Relaxed point defects in Ga4GeAs2S (I-42m)

Each is one defect in a periodic cell, named by the atoms that it adds and removes. Nearby atoms may have rearranged, and its site needn't be the most stable one. Unless it was free, the lattice is the bulk crystal's, which may come from another functional.

One interstitial Ga atom (As12Ga25Ge6S6, charge +3), loosely relaxed in r2SCAN+rVV10:
49
Lattice="2.8036 -8.4109 -5.6395 2.8036 8.4109 -5.6395 8.4109 -2.8036 5.6395" pbc="T T T"
As 5.682 -2.796 -8.436
Ga 4.27 1.364 -7.127
Ga 4.231 -4.238 -6.919
Ga 7.073 -1.28 -6.929
S 5.64 -5.639 -5.604
Ge 2.806 -2.792 -5.634
Ge 8.387 -2.816 -5.62
S 5.575 0.043 -5.612
S 11.187 0.004 -5.625
Ga 12.649 -4.05 -4.256
Ga 9.776 -1.395 -4.256
Ga 4.323 4.185 -4.256
Ga 4.195 -6.996 -4.213
Ga 7.022 -4.205 -4.219
Ga 4.219 -1.45 -4.233
Ga 7.042 1.444 -4.238
As 5.606 -8.394 -2.83
As 2.814 -5.565 -2.818
As 8.404 -5.612 -2.804
As 5.621 -2.823 -2.822
As 11.168 -2.781 -2.807
As 2.848 -0.041 -2.813
As 8.376 -0.026 -2.841
As 5.616 2.773 -2.809
Ga 9.815 1.39 -1.537
Ga 6.925 4.316 -1.49
Ga 6.982 -6.987 -1.393
Ga 9.83 -4.25 -1.403
Ga 4.239 -4.206 -1.381
Ga 1.405 -1.404 -1.409
Ga 7.002 -1.424 -1.404
Ga 4.221 1.381 -1.385
Ga 9.702 -9.878 -1.306
Ge 5.609 -5.602 -0.005
S 8.405 -2.851 -0.034
S 2.809 -2.796 -0.014
Ge 5.588 -0.06 -0.04
Ge 11.216 -0.031 -0.025
Ge 0.074 0.052 -0.043
S 8.382 2.833 -0.022
Ga 9.827 -7.005 1.381
Ga 6.998 -4.238 1.385
Ga 9.827 -1.557 1.381
Ga 4.189 -1.38 1.396
Ga 6.859 1.36 1.387
Ga 9.831 1.397 1.398
As 8.442 -5.591 2.794
As 5.613 -2.789 2.768
As 8.427 -0.077 2.823

One interstitial Ga atom (As12Ga25Ge6S6, charge +1), loosely relaxed in r2SCAN+rVV10:
49
Lattice="2.8036 -8.4109 -5.6395 2.8036 8.4109 -5.6395 8.4109 -2.8036 5.6395" pbc="T T T"
As 5.629 -2.838 -8.467
As 8.413 -0.019 -8.466
Ga 4.219 -4.195 -7.033
Ga 7.024 -1.445 -7.038
Ga 4.212 1.392 -7.043
S 5.526 5.486 -5.733
S 5.638 -5.604 -5.643
Ge 2.831 -2.816 -5.646
Ge 8.44 -2.799 -5.65
S 5.613 -0.025 -5.648
S 11.251 -0.019 -5.596
Ge 8.328 2.856 -5.58
Ga 4.247 -6.998 -4.261
Ga 7.035 -4.164 -4.258
Ga 12.681 -4.187 -4.213
Ga 4.2 -1.425 -4.247
Ga 9.82 -1.433 -4.237
Ga 7.003 1.375 -4.234
Ga 4.159 4.116 -4.241
Ga 8.425 -8.434 -2.929
As 2.812 -5.648 -2.855
As 8.419 -5.586 -2.837
As 5.61 -2.813 -2.827
As 11.241 -2.82 -2.829
As 2.803 -0.016 -2.839
As 8.419 -0.015 -2.835
As 5.614 2.78 -2.827
Ga 4.212 -4.259 -1.455
Ga 1.392 -1.436 -1.455
Ga 9.864 -4.233 -1.399
Ga 7.02 -1.421 -1.411
Ga 4.201 1.386 -1.417
Ga 9.866 1.366 -1.446
Ga 6.988 4.233 -1.433
Ga 9.968 -9.943 -1.313
Ga 6.921 -6.909 -1.307
Ge 5.617 -0.006 -0.051
S 8.517 2.885 -0.097
S 8.408 -2.839 -0.018
Ge 11.206 -0.04 -0.032
Ge 0.141 -0.083 0.057
Ga 4.097 -1.524 1.222
Ga 7.124 1.52 1.234
Ga 9.863 -7.011 1.381
Ga 7.021 -4.238 1.377
Ga 9.83 -1.426 1.361
As 8.424 -5.636 2.768
As 5.635 -2.823 2.793
As 8.446 0.003 2.791

One interstitial Ga atom (As12Ga25Ge6S6, charge +2, atomic moments summing to 0.7 μB), relaxed in r2SCAN+rVV10:
49
Lattice="2.8036 -8.4109 -5.6395 2.8036 8.4109 -5.6395 8.4109 -2.8036 5.6395" pbc="T T T"
As 5.676 -2.768 -8.417
Ga 4.286 1.352 -7.108
Ga 4.214 -4.221 -6.938
Ga 7.094 -1.316 -6.949
Ge 2.839 2.752 -5.697
S 5.632 -5.627 -5.618
Ge 2.799 -2.798 -5.625
Ge 8.409 -2.819 -5.626
S 5.599 0.013 -5.628
S 11.198 -0.011 -5.623
Ge 8.41 2.8 -5.637
Ga 4.289 4.2 -4.269
Ga 4.204 -7.004 -4.22
Ga 7.021 -4.194 -4.229
Ga 12.651 -4.067 -4.228
Ga 4.21 -1.437 -4.234
Ga 9.786 -1.408 -4.246
Ga 7.024 1.432 -4.237
As 5.622 -8.389 -2.824
As 2.821 -5.583 -2.825
As 8.401 -5.599 -2.804
As 5.617 -2.813 -2.822
As 11.186 -2.788 -2.804
As 2.827 -0.03 -2.82
As 8.384 -0.018 -2.843
As 5.598 2.783 -2.826
Ga 9.827 1.383 -1.519
Ga 6.931 4.283 -1.476
Ga 6.996 -6.989 -1.384
Ga 4.241 -4.216 -1.389
Ga 9.836 -4.243 -1.399
Ga 1.399 -1.401 -1.403
Ga 7 -1.408 -1.405
Ga 4.211 1.388 -1.402
Ga 9.73 -9.899 -1.316
S 2.82 -2.793 -0.018
S 8.397 -2.842 -0.027
Ge 0.062 0.027 -0.012
Ge 5.589 -0.032 -0.041
S 8.365 2.852 -0.04
Ga 9.821 -7.01 1.394
Ga 6.984 -4.227 1.391
Ga 9.817 -1.515 1.377
Ga 4.202 -1.369 1.391
Ga 6.878 1.365 1.401
Ga 9.826 1.392 1.379
As 8.431 -5.587 2.796
As 5.593 -2.793 2.777
As 8.385 -0.077 2.851

S in place of one Ge atom (As12Ga24Ge5S7, charge +2), relaxed in r2SCAN+rVV10:
48
Lattice="2.8036 -8.4109 -5.6395 2.8036 8.4109 -5.6395 8.4109 -2.8036 5.6395" pbc="T T T"
As 5.64 -2.787 -8.494
As 8.393 -0.028 -8.488
As 5.571 2.791 -8.497
Ga 4.186 -4.151 -7.037
Ga 7.003 -1.403 -7.017
Ga 4.2 1.402 -7.03
S 5.582 -5.617 -5.655
Ge 8.394 -2.813 -5.654
S 5.587 -0.004 -5.63
S 11.218 -0.013 -5.634
Ge 2.811 2.79 -5.645
Ge 8.405 2.792 -5.633
S 5.601 5.613 -5.618
Ga 9.765 -1.417 -4.257
Ga 4.235 -6.975 -4.216
Ga 7.01 -4.188 -4.232
Ga 12.579 -4.241 -4.206
Ga 4.181 -1.427 -4.214
Ga 7.014 1.403 -4.239
Ga 4.197 4.162 -4.248
As 11.229 -2.769 -2.862
As 8.415 -5.604 -2.836
As 5.608 -2.803 -2.815
As 2.798 0.026 -2.784
As 8.405 -0.007 -2.83
As 5.61 2.794 -2.825
As 11.183 2.815 -2.795
As 8.43 5.571 -2.798
Ga 9.778 -9.773 -1.439
Ga 6.986 -6.978 -1.427
Ga 4.233 -4.238 -1.421
Ga 9.837 -4.217 -1.429
Ga 1.446 -1.447 -1.431
Ga 7.011 -1.401 -1.398
Ga 4.243 1.394 -1.376
Ga 9.824 1.35 -1.398
Ga 6.976 4.201 -1.389
Ge 11.216 -5.574 -0.009
S 8.431 -2.807 -0.009
Ge 5.645 0.004 -0.008
S 8.436 2.808 -0.009
Ga 9.829 -6.952 1.387
Ga 7.012 -4.212 1.368
Ga 4.266 -1.371 1.404
Ga 9.836 -1.405 1.387
Ga 7.001 1.376 1.425
As 8.458 -0.015 2.843
S 8.411 -2.804 5.635

S in place of one Ga atom (As12Ga23Ge6S7, charge +1), relaxed in r2SCAN+rVV10:
48
Lattice="2.8036 -8.4109 -5.6395 2.8036 8.4109 -5.6395 8.4109 -2.8036 5.6395" pbc="T T T"
As 5.599 -2.785 -8.537
As 8.275 -0.099 -8.366
As 5.48 2.646 -8.348
Ga 4.261 -4.182 -7.098
Ga 6.908 -1.518 -6.944
Ga 4.078 1.268 -6.921
S 5.79 -5.436 -5.905
Ge 2.844 -2.838 -5.679
Ge 8.48 -2.774 -5.635
Ge 13.965 -2.806 -5.579
S 5.577 -0.043 -5.58
Ge 2.797 2.826 -5.619
Ga 7.035 -4.192 -4.35
Ga 7.057 1.403 -4.256
Ga 4.227 4.202 -4.26
Ga 12.557 -4.2 -4.215
Ga 4.15 -1.456 -4.207
Ga 9.797 -1.379 -4.216
S 4.06 -7.138 -4.004
As 8.387 -5.631 -2.907
As 5.615 -2.858 -2.874
As 5.688 2.845 -2.892
As 11.139 -2.854 -2.799
As 2.836 0.041 -2.825
As 8.399 -0.001 -2.798
Ga 4.278 1.491 -1.475
Ga 9.863 -9.701 -1.357
Ga 6.973 -6.939 -1.446
Ga 4.274 -4.274 -1.422
Ga 9.76 -4.304 -1.388
Ga 6.957 -1.428 -1.403
Ga 9.838 1.393 -1.401
Ga 7.021 4.26 -1.429
Ga 1.472 -1.323 -1.347
Ge 5.596 0.045 -0.067
S 8.381 -8.367 0.007
Ge 5.64 -5.607 0.023
S 2.836 -2.819 -0.034
S 8.404 -2.818 -0.011
S 8.414 2.818 -0.032
Ga 9.86 -6.99 1.379
Ga 7.02 -4.196 1.422
Ga 9.818 -1.401 1.396
Ga 4.225 -1.338 1.351
Ga 7.007 1.368 1.359
As 5.655 -2.726 2.846
As 8.438 0.03 2.793
As 8.462 -5.569 2.872

As in place of one Ga atom (As13Ga23Ge6S6, charge +1, atomic moments summing to 0.6 μB), relaxed in r2SCAN+rVV10:
48
Lattice="2.8036 -8.4109 -5.6395 2.8036 8.4109 -5.6395 8.4109 -2.8036 5.6395" pbc="T T T"
As 5.608 -2.796 -8.505
As 8.36 -0.091 -8.397
As 5.519 2.732 -8.387
Ga 4.192 -4.157 -7.09
Ga 6.938 -1.481 -6.968
Ga 4.114 1.319 -6.967
S 5.744 -5.452 -5.846
Ge 8.459 -2.785 -5.639
Ge 13.988 -2.812 -5.624
S 5.582 -0.027 -5.604
S 11.198 0.017 -5.634
Ge 2.796 2.813 -5.626
Ge 8.427 2.793 -5.63
Ga 7.041 -4.167 -4.277
As 4.206 -7.017 -4.175
Ga 12.593 -4.191 -4.207
Ga 4.161 -1.439 -4.218
Ga 9.795 -1.391 -4.224
Ga 7.042 1.404 -4.246
Ga 4.212 4.183 -4.248
As 8.388 -5.627 -2.868
As 5.658 2.824 -2.856
As 5.602 -2.83 -2.843
As 11.165 -2.834 -2.812
As 2.809 0.018 -2.826
As 8.403 -0.001 -2.805
Ga 4.26 1.425 -1.456
Ga 9.842 -9.756 -1.388
Ga 6.985 -6.981 -1.415
Ga 9.775 -4.266 -1.393
Ga 4.246 -4.248 -1.398
Ga 1.436 -1.37 -1.373
Ga 6.976 -1.41 -1.398
Ga 9.831 1.388 -1.396
Ga 7.017 4.238 -1.411
Ge 11.221 -5.615 -0.016
S 2.819 -2.821 -0.009
S 8.399 -2.817 -0.004
Ge 5.603 0.025 -0.035
S 8.417 2.817 -0.009
Ga 9.833 -6.99 1.386
Ga 7.007 -4.219 1.409
Ga 4.236 -1.377 1.367
Ga 9.815 -1.399 1.393
Ga 6.998 1.384 1.374
As 8.435 -5.592 2.849
As 5.639 -2.771 2.83
As 8.421 0.018 2.794

Ge in place of one S atom (As12Ga24Ge7S5, charge -2), relaxed in r2SCAN+rVV10:
48
Lattice="2.8036 -8.4109 -5.6395 2.8036 8.4109 -5.6395 8.4109 -2.8036 5.6395" pbc="T T T"
Ge 5.592 -0.008 -11.245
As 5.637 -2.828 -8.48
As 5.575 2.817 -8.473
Ga 4.185 -4.16 -7.032
Ga 6.974 -1.384 -7.012
Ga 4.223 1.375 -7.011
Ge 8.403 -2.798 -5.69
Ge 5.604 0 -5.656
S 5.596 -5.614 -5.645
Ge 2.796 -2.793 -5.612
S 11.189 -0.014 -5.649
Ge 8.426 2.802 -5.58
S 5.613 5.597 -5.637
Ga 7.023 -4.165 -4.255
Ga 4.234 -1.379 -4.273
Ga 6.983 1.367 -4.272
Ga 4.185 -7.023 -4.214
Ga 12.618 -4.197 -4.194
Ga 9.747 -1.431 -4.25
Ga 4.189 4.148 -4.248
As 5.621 -8.441 -2.842
As 8.4 -5.605 -2.826
As 5.581 -2.825 -2.813
As 11.192 -2.77 -2.838
As 2.79 -0.024 -2.813
As 8.431 0.035 -2.818
As 5.649 2.816 -2.815
Ga 9.83 -9.833 -1.389
Ga 6.962 -6.99 -1.403
Ga 4.24 -4.265 -1.387
Ga 9.855 -4.221 -1.413
Ga 1.38 -1.374 -1.372
Ga 7.014 -1.391 -1.444
Ga 4.223 1.393 -1.429
Ga 9.827 1.4 -1.375
Ga 6.998 4.227 -1.379
Ge 11.227 0.009 -0.052
S 8.437 -2.784 -0.004
Ge 5.629 0 -0.042
S 8.405 2.808 0.015
Ga 9.82 -6.994 1.369
Ga 7.029 -4.195 1.382
Ga 4.241 -1.371 1.37
Ga 9.867 -1.363 1.398
Ga 6.983 1.381 1.398
As 8.419 -5.599 2.823
As 5.615 -2.801 2.81
As 8.415 0.001 2.822

Ga in place of one S atom (As12Ga25Ge6S5, charge +1), relaxed in r2SCAN+rVV10:
48
Lattice="2.8036 -8.4109 -5.6395 2.8036 8.4109 -5.6395 8.4109 -2.8036 5.6395" pbc="T T T"
As 5.567 -2.876 -8.629
Ga 6.95 -1.393 -7.342
Ga 4.206 1.331 -7.343
Ga 4.224 -4.155 -7.051
Ge 8.262 -2.683 -5.702
Ge 2.938 -2.646 -5.672
Ga 5.537 -0.044 -5.696
Ge 2.885 2.614 -5.684
S 5.608 -5.559 -5.633
Ge 13.978 -2.803 -5.643
Ge 8.272 2.637 -5.594
S 5.574 5.554 -5.65
Ga 9.763 -1.337 -4.371
Ga 4.192 -7.003 -4.315
Ga 12.553 -4.228 -4.334
Ga 4.206 4.084 -4.312
Ga 7.02 -4.146 -4.217
Ga 4.285 -1.366 -3.99
Ga 6.938 1.311 -4.004
As 11.103 -2.819 -2.992
As 5.637 -8.391 -2.939
As 2.792 -5.564 -2.945
As 8.415 -5.581 -2.806
As 8.433 -0.091 -2.764
As 11.207 2.767 -2.837
As 8.369 5.609 -2.824
As 5.606 -2.893 -2.686
As 2.756 -0.026 -2.717
As 5.544 2.808 -2.741
Ga 9.84 -9.821 -1.436
Ga 6.956 -6.996 -1.426
Ga 4.154 -4.326 -1.352
Ga 9.833 -4.161 -1.4
Ga 1.319 -1.427 -1.354
Ga 9.873 1.314 -1.415
Ga 6.945 4.256 -1.398
Ga 7.022 -1.457 -1.317
Ga 4.176 1.382 -1.324
S 8.435 -8.355 -0.065
S 8.371 2.761 -0.062
Ge 5.626 -0.008 -0.005
S 8.373 -2.879 0.078
Ga 9.874 -6.884 1.312
Ga 4.223 -1.423 1.329
Ga 6.889 -4.312 1.442
Ga 9.837 -1.449 1.421
Ga 6.981 1.377 1.417
As 8.444 0.015 2.813

Ga in place of one S atom (As12Ga25Ge6S5, charge +3), relaxed in r2SCAN+rVV10:
48
Lattice="2.8036 -8.4109 -5.6395 2.8036 8.4109 -5.6395 8.4109 -2.8036 5.6395" pbc="T T T"
As 5.573 -2.856 -8.565
Ga 7.105 -1.521 -7.311
Ga 4.074 1.527 -7.338
Ga 4.222 -4.199 -7.044
Ge 2.868 -2.717 -5.714
Ga 5.656 0.105 -5.67
S 5.616 -5.574 -5.634
Ge 8.33 -2.728 -5.626
Ge 2.864 2.68 -5.601
Ge 8.374 2.723 -5.632
S 5.589 5.571 -5.63
Ga 4.21 -7.006 -4.311
Ga 12.622 -4.204 -4.327
Ga 9.785 -1.321 -4.332
Ga 4.228 4.13 -4.27
Ga 7.011 -4.183 -4.216
Ga 4.091 -1.539 -4.006
Ga 7.154 1.521 -3.952
As 11.156 -2.803 -2.956
As 5.642 -8.355 -2.876
As 2.844 -5.553 -2.912
As 8.426 -5.573 -2.817
As 2.776 0.027 -2.765
As 11.224 2.776 -2.821
As 8.389 5.608 -2.815
As 5.621 -2.863 -2.729
As 8.443 -0.069 -2.728
As 5.571 2.826 -2.725
Ga 9.846 -9.809 -1.432
Ga 7.032 -6.985 -1.409
Ga 9.824 -4.149 -1.415
Ga 1.375 -1.432 -1.37
Ga 9.87 1.365 -1.383
Ga 7.011 4.245 -1.369
Ga 4.178 -4.269 -1.334
Ga 6.983 -1.425 -1.307
Ga 4.198 1.386 -1.323
S 8.442 -8.384 -0.04
S 8.381 -2.837 0.041
Ge 5.605 0.017 0.033
S 8.405 2.781 -0.011
Ga 9.841 -6.934 1.339
Ga 4.219 -1.43 1.375
Ga 9.783 -1.425 1.416
Ga 6.997 1.4 1.419
Ga 6.966 -4.25 1.451
As 8.428 0.024 2.81
Ge 8.413 -2.781 5.613

Ga in place of one S atom (As12Ga25Ge6S5, charge -1), relaxed in r2SCAN+rVV10:
48
Lattice="2.8036 -8.4109 -5.6395 2.8036 8.4109 -5.6395 8.4109 -2.8036 5.6395" pbc="T T T"
As 5.574 -2.844 -8.564
Ga 6.844 -1.252 -7.242
Ga 4.354 1.197 -7.222
Ga 4.172 -4.153 -7.041
S 5.601 -5.584 -5.681
Ge 8.233 -2.641 -5.678
S 11.186 -0.011 -5.662
Ge 2.989 2.648 -5.661
Ge 13.999 -2.796 -5.611
S 5.62 5.586 -5.604
Ge 8.454 2.813 -5.544
Ga 5.613 0 -5.403
Ga 4.205 -6.98 -4.282
Ga 12.567 -4.216 -4.294
Ga 9.724 -1.374 -4.265
Ga 6.971 -4.14 -4.241
Ga 4.17 -1.442 -4.208
Ga 7.066 1.413 -4.188
Ga 4.252 4.122 -4.236
As 5.64 -8.373 -2.892
As 2.81 -5.584 -2.864
As 8.394 -5.578 -2.852
As 11.139 -2.828 -2.915
As 5.548 -2.848 -2.758
As 2.769 -0.049 -2.766
As 5.664 2.834 -2.755
As 11.247 2.799 -2.789
As 8.464 0.025 -2.748
Ga 9.853 -9.809 -1.408
Ga 6.967 -6.957 -1.396
Ga 9.833 -4.225 -1.398
Ga 7.004 -1.404 -1.414
Ga 9.934 1.322 -1.36
Ga 4.217 1.382 -1.422
Ga 6.934 4.326 -1.371
Ga 4.235 -4.293 -1.333
Ga 1.377 -1.393 -1.328
Ge 11.188 -5.612 0.026
S 8.44 -2.787 0.014
Ge 5.626 0.007 -0.033
S 8.389 2.793 -0.033
Ga 9.794 -7.002 1.361
Ga 7.038 -4.196 1.421
Ga 4.256 -1.38 1.369
Ga 9.889 -1.406 1.405
Ga 6.983 1.391 1.392
As 5.616 -2.779 2.83
As 8.441 0.013 2.787

Ga in place of one S atom (As12Ga25Ge6S5, charge -3), relaxed in r2SCAN+rVV10:
48
Lattice="2.8036 -8.4109 -5.6395 2.8036 8.4109 -5.6395 8.4109 -2.8036 5.6395" pbc="T T T"
As 5.623 -2.86 -8.51
As 8.406 -0.062 -8.497
As 5.538 2.816 -8.49
Ga 4.167 -4.166 -7.046
Ga 6.925 -1.403 -7.02
Ga 4.219 1.33 -7.024
Ge 8.375 -2.822 -5.728
Ga 5.591 -0.012 -5.694
S 11.16 -0.042 -5.665
S 5.571 -5.632 -5.65
Ge 13.973 -2.828 -5.6
Ge 8.401 2.771 -5.567
S 5.598 5.586 -5.646
Ga 7.009 -4.177 -4.266
Ga 9.699 -1.458 -4.274
Ga 4.253 -1.37 -4.305
Ga 6.931 1.321 -4.291
Ga 4.173 4.111 -4.264
Ga 4.156 -7.038 -4.206
Ga 12.588 -4.219 -4.19
As 11.158 -2.774 -2.866
As 8.379 -5.624 -2.832
As 5.554 -2.852 -2.818
As 2.773 -0.053 -2.818
As 8.428 0.039 -2.833
As 5.642 2.805 -2.818
Ga 7.008 -1.4 -1.482
Ga 9.81 -9.85 -1.399
Ga 6.928 -7.01 -1.413
Ga 4.227 -4.3 -1.389
Ga 9.847 -4.23 -1.43
Ga 1.352 -1.383 -1.372
Ga 4.2 1.384 -1.445
Ga 9.82 1.391 -1.378
Ga 6.99 4.212 -1.386
Ge 5.619 -0.019 -0.072
Ge 11.223 -0.013 -0.09
Ge 11.195 -5.599 0.019
S 8.426 -2.784 -0.018
S 8.383 2.785 0.018
Ga 9.8 -6.999 1.338
Ga 7.019 -4.205 1.349
Ga 4.233 -1.378 1.351
Ga 9.873 -1.375 1.383
Ga 6.957 1.352 1.395
As 8.403 -5.606 2.808
As 5.604 -2.817 2.791
As 8.405 -0.022 2.811

Ga in place of one S atom (As12Ga25Ge6S5, charge +2, atomic moments summing to 0.6 μB), relaxed in r2SCAN+rVV10:
48
Lattice="2.8036 -8.4109 -5.6395 2.8036 8.4109 -5.6395 8.4109 -2.8036 5.6395" pbc="T T T"
As 5.566 -2.873 -8.601
Ga 7.011 -1.45 -7.321
Ga 4.14 1.416 -7.331
Ga 4.214 -4.183 -7.054
Ge 2.891 -2.69 -5.699
Ge 8.284 -2.711 -5.671
Ga 5.56 0.008 -5.675
S 5.574 5.557 -5.652
S 5.606 -5.574 -5.642
Ge 2.864 2.64 -5.646
Ge 8.312 2.673 -5.625
Ga 9.767 -1.339 -4.363
Ga 4.197 -7.012 -4.321
Ga 12.584 -4.225 -4.337
Ga 4.211 4.1 -4.3
Ga 7.009 -4.17 -4.22
Ga 4.186 -1.455 -4.019
Ga 7.039 1.405 -3.996
As 11.126 -2.816 -2.981
As 5.633 -8.382 -2.916
As 2.808 -5.571 -2.937
As 8.414 -5.584 -2.817
As 8.428 -0.094 -2.754
As 2.754 -0.009 -2.75
As 11.205 2.759 -2.834
As 8.364 5.601 -2.825
As 5.601 -2.889 -2.715
As 5.552 2.809 -2.74
Ga 9.833 -9.823 -1.441
Ga 6.984 -6.997 -1.426
Ga 4.154 -4.309 -1.355
Ga 9.824 -4.16 -1.416
Ga 1.339 -1.439 -1.373
Ga 9.861 1.327 -1.408
Ga 6.97 4.242 -1.384
Ga 6.992 -1.456 -1.32
Ga 4.178 1.375 -1.336
S 8.432 -8.375 -0.059
Ge 5.607 -0.003 0.001
S 8.382 2.762 -0.041
S 8.361 -2.873 0.058
Ga 9.851 -6.919 1.323
Ga 4.213 -1.433 1.341
Ga 6.91 -4.296 1.448
Ga 9.799 -1.446 1.412
Ga 6.978 1.381 1.408
As 8.426 0.013 2.804
Ge 8.387 -2.798 5.615

Ga in place of one S atom (As12Ga25Ge6S5, charge -2, atomic moments summing to 0.6 μB), relaxed in r2SCAN+rVV10:
48
Lattice="2.8036 -8.4109 -5.6395 2.8036 8.4109 -5.6395 8.4109 -2.8036 5.6395" pbc="T T T"
As 5.613 -2.84 -8.521
Ga 6.921 -1.33 -7.117
Ga 4.269 1.297 -7.107
Ga 4.178 -4.152 -7.032
S 5.593 -5.604 -5.655
Ge 8.333 -2.738 -5.69
S 11.183 -0.013 -5.659
Ge 2.892 2.746 -5.677
Ge 2.792 -2.796 -5.602
Ge 13.995 -2.808 -5.603
Ga 5.607 0.003 -5.566
Ge 8.434 2.802 -5.55
S 5.618 5.597 -5.621
Ga 4.224 -1.39 -4.25
Ga 9.726 -1.403 -4.263
Ga 4.185 -7.007 -4.238
Ga 7.002 -4.153 -4.246
Ga 12.593 -4.201 -4.225
Ga 7.004 1.367 -4.244
Ga 4.226 4.13 -4.24
As 5.632 -8.413 -2.869
As 11.155 -2.79 -2.878
As 2.78 -5.585 -2.85
As 8.398 -5.596 -2.836
As 5.559 -2.843 -2.787
As 2.782 -0.038 -2.789
As 8.453 0.042 -2.788
As 5.668 2.825 -2.785
Ga 9.836 -9.825 -1.393
Ga 6.956 -6.971 -1.399
Ga 4.238 -4.288 -1.359
Ga 9.851 -4.226 -1.404
Ga 1.374 -1.379 -1.352
Ga 7.016 -1.397 -1.448
Ga 4.221 1.393 -1.429
Ga 9.878 1.368 -1.359
Ga 6.977 4.265 -1.364
S 8.442 -2.779 0.002
Ge 5.632 0 -0.049
S 8.403 2.802 0.002
Ga 9.806 -6.994 1.36
Ga 7.037 -4.192 1.391
Ga 4.255 -1.372 1.367
Ga 9.881 -1.379 1.405
Ga 6.981 1.381 1.394
As 8.427 -5.602 2.836
As 5.616 -2.795 2.819
As 8.425 0.005 2.812

Ga in place of one As atom (As11Ga25Ge6S6, charge -2), loosely relaxed in r2SCAN+rVV10:
48
Lattice="2.8036 -8.4109 -5.6395 2.8036 8.4109 -5.6395 8.4109 -2.8036 5.6395" pbc="T T T"
As 5.585 -2.803 -8.467
Ga 4.283 1.423 -7.087
Ga 4.176 -4.167 -7.006
Ga 7.028 -1.427 -7.049
S 5.647 -5.605 -5.685
S 11.156 -0.001 -5.671
Ge 2.826 2.756 -5.661
Ge 2.854 -8.383 -5.62
Ge 8.412 -2.813 -5.641
S 5.614 -0.051 -5.608
S 5.609 5.642 -5.59
Ga 7.047 1.424 -4.282
Ga 4.174 4.191 -4.254
Ga 4.174 -6.932 -4.188
Ga 7.011 -4.184 -4.236
Ga 12.631 -4.145 -4.243
Ga 4.207 -1.451 -4.228
Ga 9.802 -1.425 -4.244
As 5.595 -8.419 -2.847
Ga 2.798 -5.604 -2.827
As 8.389 -5.623 -2.824
As 5.623 -2.805 -2.781
As 11.195 -2.805 -2.802
As 2.812 -0.009 -2.818
As 8.437 0.029 -2.833
As 5.624 2.803 -2.847
Ga 9.82 -9.83 -1.356
Ga 6.947 -7.011 -1.402
Ga 4.129 -4.243 -1.443
Ga 9.827 -4.235 -1.41
Ga 1.377 -1.395 -1.385
Ga 7.021 -1.367 -1.419
Ga 4.238 1.395 -1.414
Ga 9.882 1.399 -1.406
Ga 7.002 4.216 -1.403
Ge 5.601 -5.554 -0.033
Ge 11.164 -5.614 0.037
S 8.408 -2.796 0.005
Ge 5.614 -0.006 -0.007
S 8.416 2.797 0
Ga 6.986 -4.227 1.406
Ga 4.218 -1.382 1.421
Ga 9.828 -1.368 1.417
Ga 6.989 1.384 1.402
Ga 9.829 -7.081 1.451
As 8.426 -5.584 2.787
As 5.619 -2.795 2.824
As 8.399 0.004 2.842

Ga in place of one As atom (As11Ga25Ge6S6, charge -1, atomic moments summing to 0.6 μB), relaxed in r2SCAN+rVV10:
48
Lattice="2.8036 -8.4109 -5.6395 2.8036 8.4109 -5.6395 8.4109 -2.8036 5.6395" pbc="T T T"
As 5.601 -2.801 -8.47
Ga 5.594 2.809 -8.393
Ga 4.273 1.375 -7.056
Ga 4.192 -4.176 -7.031
Ga 7.028 -1.426 -7.038
S 5.622 -5.606 -5.668
S 11.166 0.003 -5.677
Ge 2.828 2.753 -5.655
Ge 2.803 -2.787 -5.639
Ge 8.417 -2.813 -5.638
S 5.618 -0.052 -5.596
S 5.599 5.653 -5.581
Ga 4.13 -6.977 -4.271
Ga 7.043 1.426 -4.27
Ga 7.013 -4.181 -4.229
Ga 12.611 -4.175 -4.228
Ga 4.215 -1.444 -4.215
Ga 9.801 -1.422 -4.237
Ga 4.175 4.18 -4.249
As 5.566 -8.385 -2.836
As 8.393 -5.623 -2.826
As 5.631 -2.796 -2.777
As 11.197 -2.807 -2.798
As 2.817 -0.001 -2.815
As 8.434 0.024 -2.829
As 5.624 2.806 -2.839
Ga 9.804 -9.821 -1.393
Ga 6.95 -6.986 -1.402
Ga 4.138 -4.186 -1.418
Ga 9.814 -4.235 -1.412
Ga 1.403 -1.39 -1.39
Ga 7.024 -1.366 -1.405
Ga 4.24 1.399 -1.409
Ga 9.872 1.38 -1.396
Ga 7.003 4.214 -1.397
Ge 5.593 -5.554 -0.025
S 8.415 -2.804 0.009
Ge 5.618 0.005 -0.005
S 8.42 2.79 -0.003
Ge 11.197 5.604 -0.013
Ga 9.875 -7.058 1.365
Ga 6.998 -4.233 1.403
Ga 4.209 -1.354 1.409
Ga 9.83 -1.379 1.416
Ga 6.993 1.384 1.403
As 8.455 -5.618 2.81
As 5.604 -2.797 2.812
As 8.406 0.002 2.833
